Relaxed surfaces of AgZnInS3 (Cm)

Miller indices refer to the conventional cell with roughly a = 13.3 Å, b = 3.9 Å, c = 5.8 Å, beta = 115.7°. A slab's termination, or an adsorbate's site, needn't be the most stable one. Unless it was free, the lattice is the bulk crystal's, which may come from another functional.

A (010) slab (6 Ag, 6 In, 18 S and 6 Zn atoms), relaxed in r2SCAN:
36
Lattice="5.7542 0 0 0.0072 12.0099 0 0 0 24.2993" pbc="T T F"
S 4.609 5.894 6.775
S 4.384 2.208 7.069
S 4.191 9.947 7.174
Ag 5.414 0.028 7.74
Zn 5.51 4.044 7.719
In 5.409 7.956 7.677
Ag 3.155 6.022 8.882
In 2.936 2.04 9.012
Zn 2.999 10.094 9.138
S 1.458 4.065 9.239
S 1.573 8.11 9.236
S 1.682 11.969 9.186
S 4.451 2.185 11.073
S 4.513 5.973 11.089
Zn 0.121 4.107 11.195
S 4.267 9.971 11.151
Ag 0.077 11.999 11.172
In 0.069 8.029 11.28
In 2.943 2.024 13.019
S 1.386 3.966 13.149
Ag 2.95 5.994 13.127
Zn 3.002 10.112 13.104
S 1.577 8.19 13.227
S 1.639 11.978 13.211
S 4.446 2.105 15.063
S 4.555 5.964 15.113
S 4.339 10.07 15.06
Zn 0.119 4.089 15.162
In 0.062 8.045 15.287
Ag 0.274 0.017 15.417
In 2.529 1.951 16.622
Ag 2.541 6.033 16.56
Zn 2.636 10.049 16.58
S 1.31 3.942 17.126
S 1.51 8.213 17.23
S 1.736 11.899 17.524

A (20-1) slab (3 Ag, 3 In, 9 S and 3 Zn atoms), relaxed in r2SCAN with the first 6 atoms held:
18
Lattice="3.9597 0 0 1.9799 6.6571 0 0 0 28.5383" pbc="T T F"
S 1.98 3.225 12.391
Zn 1.98 5.482 12.778
S 3.96 6.132 13.878
In 1.98 1.894 14.422
S 3.96 2.426 15.861
Ag 3.96 4.987 16.148
S 1.98 0.731 7.152
Zn 1.98 2.705 8.084
S 3.96 3.714 8.719
In 3.96 6.17 9.177
S 1.98 6.591 10.705
Ag 3.96 2.478 10.932
S 1.98 5.655 17.666
Zn 3.96 1.278 17.889
S 1.98 2.021 19.002
In 1.98 4.406 19.779
Ag 1.98 0.265 20.573
S 3.96 4.666 21.302

A (112) slab (6 Ag, 6 In, 18 S and 6 Zn atoms), relaxed in r2SCAN with the first 12 atoms held:
36
Lattice="6.9482 0 0 -0.129 9.7883 0 0 0 24.6651" pbc="T T F"
S 5.682 4.095 11.224
Ag 1.117 3.213 11.298
Zn 5.814 6.447 11.283
S 3.569 7.251 11.256
In 3.378 9.749 11.264
S 1.19 0.669 11.43
S 6.81 7.314 13.235
S 4.826 0.681 13.268
In 4.635 3.179 13.276
Ag 2.245 6.432 13.309
Zn -0.006 9.666 13.295
S 2.318 3.888 13.442
S 1.325 0.744 6.929
S 3.293 7.484 7.155
S 5.67 3.844 7.274
Ag 5.368 6.267 7.741
In 0.844 2.901 7.829
Zn 3.093 9.652 7.756
Ag 0.19 0.062 9.115
S 4.63 0.884 9.249
In 2.269 6.602 9.182
Zn 4.658 3.258 9.257
S 2.443 4.076 9.273
S -0.054 7.287 9.428
S 1.221 0.746 15.203
S 5.933 3.881 15.271
In 5.725 6.356 15.278
Zn 1.299 3.134 15.392
S 3.483 7.313 15.4
Ag 3.739 0.119 15.696
Zn 2.128 6.053 16.662
Ag 4.235 2.846 16.948
In 6.585 9.537 16.89
S 0.107 7.131 17.243
S 2.08 3.956 17.355
S 4.816 0.665 17.92

A (51-2) slab (6 Ag, 6 In, 18 S and 6 Zn atoms), relaxed in r2SCAN with the first 12 atoms held:
36
Lattice="6.9452 0 0 0.1231 9.7884 0 0 0 24.6923" pbc="T T F"
S 4.627 3.87 11.225
In 2.308 2.997 11.321
Ag 6.976 9.514 11.31
Zn 4.685 6.22 11.397
S 6.849 6.971 11.41
S 2.362 0.496 11.454
S 3.498 7.088 13.238
Ag 5.724 2.943 13.323
In 1.179 6.215 13.333
S 5.597 0.4 13.423
Zn 3.556 9.438 13.41
S 1.233 3.714 13.467
S 7.003 7.335 6.999
S 2.231 0.391 7.283
S 4.872 3.798 7.258
Ag 2.688 2.804 7.805
In 5.146 6.093 7.846
Zn 0.332 9.394 7.877
Ag 1.004 6.329 9.145
S 5.735 0.695 9.264
Zn 5.758 3.062 9.278
In 3.56 9.564 9.294
S 1.016 3.777 9.394
S 3.543 7.048 9.465
S 2.242 0.517 15.226
S 4.409 3.863 15.331
Zn 2.35 2.841 15.429
In 6.984 9.4 15.385
S 6.984 6.893 15.461
Ag 4.258 6.48 15.658
In 5.997 2.765 16.724
Zn 1.593 5.994 16.967
Ag 3.743 9.069 16.978
S 1.211 3.716 17.269
S 5.828 0.466 17.465
S 3.331 6.877 17.932
